Relaxed structures: amorphous Hf40Al30Zr16Ta14 oxide

A learned potential made each cell by melting and quenching, and DFT then relaxed it at 0 K.

A cell of the glass, with its volume free (Al11Hf14O67Ta5Zr5), relaxed in r2SCAN+rVV10:
102
Lattice="10.6444 0 0 0 10.6444 0 0 0 10.6444" pbc="T T T"
O 0.831 0.124 0.304
Al 8.187 8.037 0.34
O 3.653 10.27 0.27
O 3.88 7.889 0.38
O 6.18 8.707 0.353
O 6.287 0.864 0.508
O 10.058 7.922 0.74
Hf 2.582 1.185 0.845
O 0.722 5.418 0.807
Hf 5.658 6.685 0.835
Hf 5.695 2.779 1.045
O 6.324 4.702 1.002
Hf 2.685 4.787 1.07
O 8.336 9.683 1.062
O 8.953 4.994 1.22
O 9.786 1.688 1.399
Hf 10.223 9.852 1.536
Al 6.678 10.07 1.499
O 1.72 2.968 1.553
Al 0.586 7.016 1.759
O 7.519 7.11 1.806
Zr 10.272 3.508 1.987
Zr 3.473 8.633 2.185
O 4.101 1.72 2.282
O 2.334 6.515 2.252
O 1.249 8.755 2.351
O 5.114 9.943 2.634
Al 8.412 5.877 2.743
O 4.782 6.998 2.657
O 3.651 4.277 2.819
O 6.387 2.537 2.934
O 1.965 0.622 3.04
O 7.364 0.18 3.072
O 10.068 6.64 3.091
O 8.837 4.096 3.363
O 9.894 10.065 3.472
Ta 5.557 1.01 3.594
Hf 2.664 2.549 3.726
O 0.775 3.486 3.822
Hf 3.465 5.945 4.03
O 3.067 8.37 4.234
O 7.5 5.985 4.345
Hf 1.174 9.745 4.361
O 1.589 5.86 4.745
Al 0.05 6.723 4.712
O 7.807 8.67 4.728
Ta 8.404 10.536 4.727
O 4.29 1.828 4.869
O 8.815 1.818 5.062
O 6.429 0.566 5.274
Zr 8.427 3.973 5.29
O 3.091 4.05 5.319
O 4.793 6.76 5.405
Ta 6.677 7.315 5.439
O 0.63 8.151 5.471
O 9.975 5.415 5.578
O 10.338 10.544 5.734
O 1.415 2.088 5.846
Ta 1.035 4.201 5.777
O 2.539 10.261 5.809
O 6.556 3.907 5.948
Al 10.293 1.65 6.165
Hf 3.731 8.61 6.206
O 5.669 9.023 6.297
Zr 4.976 2.937 6.587
O 10.001 3.342 6.571
O 8.091 10.258 6.753
O 2.616 7.206 7.028
Al 6.35 10.576 7.006
O 7.281 6.791 7.056
Hf 2.032 0.555 7.548
O 1.403 4.86 7.511
O 9.838 7.719 7.491
Al 0.966 7.793 7.503
O 6.234 1.635 7.693
O 3.546 1.867 7.698
O 10.621 1.111 7.886
O 4.221 4.253 8.037
Hf 9.551 9.78 8.01
O 0.956 9.472 8.071
O 3.544 9.776 8.094
Al 8.402 7.043 8.385
Hf 3.314 5.98 8.624
O 9.132 5.449 8.735
O 4.698 7.482 8.666
O 6.111 10.157 8.81
Al 3.205 2.979 9.042
O 1.406 6.886 9.123
O 8.668 0.643 9.348
Hf 0.39 5.184 9.329
O 8.491 8.592 9.284
Al 6.908 1.125 9.411
O 1.865 1.752 9.505
Ta 4.635 9.151 9.598
O 2.21 4.322 9.701
O 7.286 6.53 9.945
Zr 10.358 1.597 9.951
O 6.992 2.872 9.972
O 9.986 3.525 10.134
Hf 7.953 4.609 10.247
O 3.959 2.678 10.634
O 4.129 5.554 10.555

A cell of the glass, with its volume free (Al10Hf14O65Ta4Zr6), relaxed in r2SCAN+rVV10:
99
Lattice="10.5576 0 0 0 10.5576 0 0 0 10.5576" pbc="T T T"
Al 2.99 8.447 0.347
O 5.065 1.764 0.428
Hf 1.824 3.69 0.435
O 10.285 3.122 0.53
O 7.32 3.388 0.463
O 1.351 5.674 0.476
O 4.353 7.402 0.468
O 6.816 8.161 0.457
O 6.191 5.613 0.594
O 2.053 1.609 0.692
O 3.515 10.085 0.746
Hf 9.292 10.157 0.825
O 8.876 5.694 0.885
Zr 0.022 7.068 1.059
O 3.772 3.883 1.268
Ta 6.705 1.463 1.436
O 1.667 8.482 1.491
Ta 5.758 7.467 1.906
O 0.18 0.461 1.958
O 9.222 8.563 2.039
O 8.496 1.223 2.054
Hf 2.088 10.538 2.204
Hf 7.283 4.949 2.294
O 1.229 3.526 2.492
O 6.082 0.27 2.634
O 6.01 2.984 2.725
O 8.851 3.849 2.667
Al 4.069 3.012 2.79
O 5.172 5.862 2.888
O 7.495 6.9 2.899
O 3.521 1.335 3.039
Zr 10.017 2.362 2.974
O 0.013 6.366 3.052
O 5.086 8.646 3.123
Zr 1.223 4.875 3.924
Hf 9.142 7.71 3.949
O 0.242 9.028 3.892
O 2.792 9.594 3.931
O 3.413 4.057 4.052
Zr 4.697 10.45 4.132
O 7.025 4.63 4.339
Al 4.205 5.61 4.304
O 2.631 6.437 4.341
Al 6.849 2.826 4.482
O 0.68 1.098 4.557
O 8.488 2.057 4.592
O 10.515 3.671 4.816
O 5.636 1.638 4.983
Zr 1.696 8.12 4.961
O 8.586 9.647 4.956
Al 10.204 10.265 4.964
O 10.552 7.014 5.547
O 7.907 7.273 5.698
O 5.598 9.439 5.797
O 5.028 5.869 5.879
O 3.53 0.519 6.083
Hf 9.153 2.98 6.245
Hf 7.063 5.469 6.182
Ta 1.718 1.087 6.284
O 7.018 3.294 6.375
O 0.723 9.796 6.356
O 1.915 2.892 6.463
O 9.019 4.945 6.504
O 2.821 8.22 6.619
Hf 7.519 9.326 6.692
O 10.312 1.538 7.028
Zr 5.353 1.975 7.014
O 4.209 3.594 7.08
O 7.372 0.686 7.353
Al 4.326 5.415 7.443
Hf 9.531 6.708 7.415
Hf 4.44 9.217 7.405
O 9.164 8.778 7.724
O 2.582 5.446 7.779
Al 2.492 3.666 7.945
O 7.46 6.397 8.086
Al 2.458 7.208 8.11
O 0.721 7.384 8.124
O 4.321 7.227 8.218
O 6.246 8.785 8.241
O 1.768 0.726 8.325
O 4.577 0.436 8.358
Hf 0.436 9.404 8.544
O 8.892 2.702 8.742
Al 0.06 1.886 8.784
O 6.159 2.562 8.824
O 5.353 5.138 8.826
Al 7.559 1.493 8.919
O 1.064 3.317 8.986
O 9.746 5.37 8.992
O 2.465 8.72 9.22
Hf 6.076 7.062 9.444
O 3.413 3.137 9.466
O 10.107 0.419 9.615
Hf 3.453 1.039 9.952
Ta 9.054 4.211 10.246
Hf 5.301 3.838 10.322
O 10.186 8.591 10.26
O 7.522 0.523 10.415

A cell of the glass, with its volume free (Al10Hf13O66Ta6Zr5), relaxed in r2SCAN+rVV10:
100
Lattice="10.6662 0 0 0 10.6662 0 0 0 10.6662" pbc="T T T"
Al 1.677 1.202 0.124
O 7.121 8.631 0.093
O 7.924 6.117 0.288
Ta 8.878 0.878 0.531
Ta 9.063 7.782 0.489
O 5.085 5.478 0.562
O 0.165 7.169 0.629
Hf 4.638 3.474 0.677
O 0.03 1.043 0.768
O 10.32 4.211 0.903
Zr 1.414 5.652 1.075
O 2.7 3.906 1.254
Hf 5.915 9.505 1.619
O 2.492 1.14 1.685
O 7.715 10.554 1.743
O 2.857 6.687 1.836
Hf 6.639 5.699 1.921
O 6.158 3.743 2.04
O 8.672 2.168 2.149
O 5.873 7.577 2.204
O 8.998 8.105 2.28
O 3.929 9.347 2.455
O 4.264 2.398 2.636
Al 2.446 2.745 2.689
Al 3.802 0.471 2.822
Hf 9.835 3.81 2.798
O 5.683 0.304 3.047
O 0.775 5.148 2.981
O 8.309 5.252 3.116
O 0.714 2.514 3.195
Zr 4.004 7.412 3.228
Hf 7.652 0.947 3.521
O 5.27 5.585 3.644
Al 9.749 8.689 3.74
O 9.35 10.458 3.719
Hf 5.025 3.659 4.068
O 0.766 9.352 4.143
Hf 0.412 0.765 4.21
O 2.673 0.893 4.175
O 2.923 3.851 4.181
O 6.53 2.351 4.531
O 2.427 6.875 4.632
O 10.356 7.12 4.578
O 8.1 8.147 4.566
O 9.236 2.072 4.865
Hf 1.505 5.121 4.915
O 4.966 8.176 4.909
Zr 8.617 6.111 4.972
O 10.117 4.508 5.083
O 7.369 -0.001 5.45
Zr 1.086 8.121 5.819
O 4.533 0.141 5.946
Al 2.787 0.649 5.941
O 7.695 4.528 5.872
O 0.992 1.109 6.043
O 2.507 9.548 6.187
Hf 6.062 1.367 6.29
O 4.891 3.087 6.264
Ta 8.994 3.251 6.349
Ta 7.907 8.98 6.281
Ta 4.306 8.795 6.481
O 9.891 9.01 6.473
O 0.888 6.202 6.685
O 7.902 7.015 6.807
O 2.516 4.372 7.022
O 3.44 7.209 7.146
O 6.124 9.013 7.114
O 7.697 2.158 7.381
O 10.561 3.082 7.456
O 2.839 1.501 7.599
Al 0.995 1.696 7.804
Hf 4.025 3.177 8.092
Ta 2.192 5.979 8.112
O 8.15 9.599 8.146
O 5.474 1.134 8.304
O 8.78 4.558 8.326
O 1.252 8.271 8.262
O 10.643 0.442 8.418
O 4.132 9.484 8.495
Hf 10.132 9.306 8.578
Hf 7.779 6.216 8.708
O 3.813 4.996 8.974
O 5.945 7.091 8.987
Al 7.071 2.134 9.105
O 9.259 7.397 9.123
Hf 6.347 9.513 9.179
Al 2.621 8.836 9.254
Al 4 0.48 9.367
O 1.17 2.43 9.523
O 5.865 3.407 9.489
O 1.06 5.303 9.509
Zr 10.263 3.745 9.566
Al 4.603 6.351 9.806
O 3.062 7.22 9.791
O 7.368 0.557 9.895
O 2.355 10.443 9.935
O 3.715 2.12 10.02
O 8.658 2.516 10.062
O 9.533 9.625 10.553
O 5.052 10.307 10.649

A cell of the glass, with its volume free (Al10Hf14O65Ta4Zr6), relaxed in r2SCAN+rVV10:
99
Lattice="10.6602 0 0 0 10.6602 0 0 0 10.6602" pbc="T T T"
O 4.888 5.901 0.203
O 0.353 7.692 0.231
O 2.404 6.223 0.332
O 3.798 0.595 0.488
O 1.641 2.812 0.633
O 9.608 5.376 0.564
O 6.505 0.919 0.721
O 7.017 3.827 0.695
Zr 9.052 7.692 0.785
O 4.656 8.7 0.833
Al 0.86 9.337 0.845
Al 5.124 10.425 1.141
Al 2.464 1.281 1.216
O 3.833 3.955 1.382
O 0.932 0.464 1.529
O 9.416 1.805 1.493
O 9.853 9.462 1.559
Hf 3.488 7.268 1.795
O 7.27 8.802 1.757
Hf 5.573 4.744 1.921
Hf 7.514 2.214 1.987
O 2.037 8.729 2.058
Al 9.509 5.096 2.272
Hf 2.057 3.77 2.413
O 5.37 6.681 2.518
O 9.223 6.781 2.711
O 2.71 1.846 2.865
O 5.837 2.783 2.917
O 2.528 5.71 2.938
O 5.36 10.353 2.908
Hf 9.983 0.296 2.976
O 8.427 3.901 3.041
O 7.909 0.675 3.286
O 0.24 4.634 3.281
Ta 7.125 9.452 3.523
O 3.588 7.898 3.781
Al 2.062 8.924 3.889
O 5.132 4.87 4.029
O 0.005 2.028 4.139
O 9.007 9.345 4.097
O 0.805 10.253 4.127
O 2.396 3.666 4.426
O 7.003 7.744 4.419
Al 4.677 0.015 4.501
O 0.966 7.394 4.53
Hf 5.155 6.859 4.622
Hf 9.59 7.488 4.584
Hf 1.947 1.379 4.687
O 3.031 10.235 4.691
Ta 1.781 5.478 4.775
Hf 5.611 3.17 4.892
Zr 9.543 3.648 4.862
O 4.346 1.607 5.212
O 8.822 5.662 5.281
O 6.105 10.064 5.294
O 7.498 2.811 5.477
O 3.233 6.018 5.796
O 0.524 4.677 5.988
O 6.116 5.835 6.236
O 4.51 8.233 6.204
O 2.149 2.211 6.547
O 9.466 7.86 6.583
O 9.645 2.653 6.698
O 4.994 3.388 6.853
Al 8.036 2.015 6.995
Hf 8.023 6.333 7.047
O 7.891 0.229 7.281
O 7.277 8.229 7.419
Hf 5.712 9.427 7.353
O 0.077 10.072 7.371
Ta 3.801 1.814 7.491
Hf 3.356 7.176 7.528
Al 5.478 4.888 7.583
O 3.052 0.024 7.772
O 5.463 0.802 7.85
Ta 9.082 9.375 7.865
Zr 0.273 3.593 8.025
O 9.357 5.263 8.172
Al 1.397 0.029 8.338
O 4.003 5.442 8.344
O 1.691 7.572 8.401
O 7.419 2.688 8.523
O 6.823 5.379 8.559
O 0.908 1.749 8.688
O 4.746 7.995 8.667
O 3.631 2.786 9.058
O 1.41 4.931 9.116
Zr 7.015 0.874 9.417
O 9.099 8.391 9.397
O 6.431 9.589 9.47
O 8.967 0.381 9.563
O 9.759 3.183 9.677
Hf 8.26 4.604 9.834
Al 1.16 6.62 9.78
O 1.048 10.231 9.979
Zr 3.276 4.559 10.089
Hf 5.889 7.701 10.281
Zr 10.513 1.383 10.453
O 7.515 6.605 10.656

A cell of the glass, with its volume free (Al11Hf14O67Ta5Zr5), relaxed in r2SCAN+rVV10:
102
Lattice="10.8478 0 0 0 10.8478 0 0 0 10.8478" pbc="T T T"
O 9.084 1.318 0.207
O 8.352 3.8 0.188
Hf 5.094 5.109 0.175
O 6.435 0.963 0.514
O 10.725 4.889 0.723
Hf 10.295 2.848 0.825
Al 9.834 10.709 0.831
Zr 4.689 1.965 1.05
O 8.305 9.763 0.983
O 3.841 3.775 1.136
O 7.032 5.52 1.108
O 2.126 5.953 1.082
Al 7.451 7.241 1.372
Ta 6.394 10.046 1.393
Al 3.475 6.984 1.584
O 6.093 8.239 1.807
O 0.049 0.81 1.911
O 1.194 3.093 1.88
O 4.617 10.763 1.87
Al 7.621 4.046 2.099
Al 1.185 4.862 2.128
O 4.694 5.845 2.101
O 6.034 3.224 2.304
O 8.974 2.917 2.524
O 0.596 8.625 2.732
O 3.218 8.168 2.766
O 3.458 2.005 2.947
O 8.278 7.168 2.867
O 6.941 10.717 3.122
Hf 1.326 1.68 3.287
Hf 4.364 4.179 3.259
O 10.798 5.549 3.255
Al 3.906 0.327 3.402
O 2.265 10.638 3.406
O 2.419 4.733 3.546
Hf 10.148 7.479 3.605
O 7.935 4.747 3.794
Ta 2.009 8.769 4.092
O 9.286 9.312 4.131
O 0.253 3.127 4.387
Hf 9.072 3.175 4.52
O 5.527 5.394 4.568
Hf 7.193 6.595 4.554
Ta 7.866 10.273 4.664
O 8.779 1.153 4.818
O 1.061 7.171 4.894
O 4.603 0.332 4.979
Hf 1.003 5.092 5.008
O 6.607 8.584 5.018
O 4.467 3.204 5.144
O 9.078 6.995 5.299
O 3.499 8.732 5.377
O 0.836 9.863 5.374
O 1.874 1.454 5.5
O 7.549 3.059 5.964
Hf 5.084 9.529 6.202
Hf 3.754 1.713 6.297
Hf 5.886 4.198 6.26
O 6.857 10.816 6.303
O 10.345 4.901 6.428
Ta 0.417 0.384 6.526
O 2.369 4.942 6.479
O 7.213 5.882 6.575
O 10.27 2.14 6.825
O 9.522 10.547 6.885
Hf 8.246 1.315 7.075
Zr 9.396 6.689 7.253
O 4.82 5.682 7.386
O 5.245 2.738 7.57
O 4.095 10.776 7.584
O 10.761 7.975 7.769
O 5.362 8.227 7.81
Al 6.334 6.694 7.931
O 2.819 2.195 8.047
Ta 2.945 5.685 8.067
O 1.296 10.835 8.127
O 7.877 7.837 8.153
Zr 10.366 3.69 8.278
O 8.426 2.865 8.443
O 2.785 7.531 8.464
O 7.708 0.369 8.881
Al 2.903 0.531 8.864
O 9.273 5.379 8.904
O 1.213 5.24 8.954
Al 4.246 2.869 9.059
Zr 0.93 8.865 9.206
O 3.738 4.563 9.433
O 6.48 5.765 9.456
Hf 4.352 8.632 9.503
Zr 8.178 9.238 9.591
O 0.176 2.713 9.804
O 2.817 9.829 9.853
O 3.795 1.458 10.142
Hf 7.541 2.093 10.082
O 10.152 9.862 10.101
O 5.704 3.176 10.265
Al 8.099 5.535 10.258
O 6.128 9.361 10.272
O 0.644 7.578 10.544
Al 0.906 5.895 10.593
O 8.338 7.324 10.718
O 4.252 7.117 10.782

A cell of the glass, with its volume free (Al9Hf13O64Ta5Zr6), relaxed in r2SCAN+rVV10:
97
Lattice="10.4776 0 0 0 10.4776 0 0 0 10.4776" pbc="T T T"
O 7.813 2.229 0.1
O 0.119 2.341 0.06
O 9.364 7.757 0.504
Al 3.141 10.406 0.599
Hf 6.906 4.234 0.756
O 1.632 5.171 0.755
Al 9.266 1.725 1.049
Hf 10.201 5.874 1.027
Zr 5.875 0.944 1.053
O 6.576 7.766 1.105
Hf 0.458 8.962 1.092
Zr 4.471 7.825 1.208
O 9.469 10.47 1.28
Hf 1.65 3.077 1.366
O 2.476 8.771 1.563
O 2.419 1.08 1.79
O 8.286 5.525 1.793
O 4.617 10.052 1.788
O 6.018 2.761 1.935
O 5.647 5.395 1.889
O 10.361 4.075 2.052
O 0.525 7.201 2.371
O 3.149 3.722 2.517
Al 7.456 6.985 2.484
O 3.377 6.629 2.572
O 8.624 2.023 2.728
O 0.733 2.073 3.11
O 8.361 8.43 3.059
O 6.62 0.425 3.184
Ta 4.396 4.888 3.199
O 0.495 9.699 3.168
Al 1.733 0.561 3.423
O 5.438 8.201 3.446
Zr 8.883 10.171 3.412
Hf 2.019 7.78 3.54
Hf 6.784 2.446 3.837
Ta 9.939 3.376 3.83
O 2.879 9.628 3.931
Hf 4.802 10.074 4.031
O 7.097 6.332 4.101
O 5.45 3.808 4.304
O 8.133 3.835 4.527
O 0.33 4.679 4.746
O 4.392 6.112 4.728
Ta 5.936 7.313 5.128
O 1.825 1.068 5.201
O 4.536 1.265 5.239
O 1.869 6.712 5.306
O 9.771 2.185 5.399
O 9.378 10.013 5.479
O 3.04 3.883 5.591
O 7.063 1.654 5.653
O 4.934 9.017 5.75
O 9.891 7.072 6.023
Al 3.011 2.194 6.132
O 7.355 8.233 6.12
Al 0.438 5.673 6.179
Hf 3.288 5.631 6.407
Hf 0.302 0.85 6.477
Zr 8.156 3.256 6.581
Al 5.603 1.477 6.77
Ta 9.066 8.497 6.815
O 5.152 6.714 6.891
O 9.731 4.493 7.236
O 1.507 2.226 7.369
O 7.287 4.984 7.413
O 0.476 9.397 7.439
O 4.17 2.21 7.546
O 1.495 5.28 7.627
O 3.102 10.06 7.659
O 6.011 0.05 7.797
Hf 4.781 8.883 7.806
O 6.776 2.458 7.89
O 9.402 1.894 7.97
O 2.995 7.459 7.974
O 3.93 4.791 8.202
O 8.833 7.262 8.362
O 8.56 9.667 8.426
Al 8.704 5.513 8.469
Ta 1.932 8.981 8.643
Hf 0.464 3.301 8.699
Zr 5.712 5.718 8.659
Hf 7.665 0.932 8.817
O 6.102 7.792 8.907
Al 4.073 2.909 9.18
Zr 2.455 5.813 9.498
O 2.38 3.378 9.733
O 9.925 4.915 9.674
O 7.428 5.659 9.836
O 5.476 3.877 9.881
O 1.236 7.525 9.907
Hf 7.74 8.296 9.921
O 3.874 9.1 9.925
O 1.472 10.164 10.131
O 4.301 1.402 10.326
O 4.227 6.398 10.254
O 6.996 10.218 10.372
